Relaxed crystal structures

Ta3S4 (P-3m1), relaxed in r2SCAN:
{"group": "P-3m1", "cell": {"a": 3.286, "c": 12.988}, "sites": [["Ta", "1a", 0, 0, 0], ["Ta", "2c", 0, 0, 0.2558], ["S", "2d", "1/3", "2/3", 0.1262], ["S", "2d", "1/3", "2/3", 0.6249]]}

Ta2TeS3 (P3m1), relaxed in r2SCAN:
{"group": "P3m1", "cell": {"a": 3.425, "c": 13.217}, "sites": [["Ta", "1a", 0, 0, 0], ["Ta", "1a", 0, 0, 0.4627], ["S", "1b", "1/3", "2/3", 0.1153], ["S", "1b", "1/3", "2/3", 0.8844], ["S", "1c", "2/3", "1/3", 0.3537], ["Te", "1c", "2/3", "1/3", 0.6123]]}
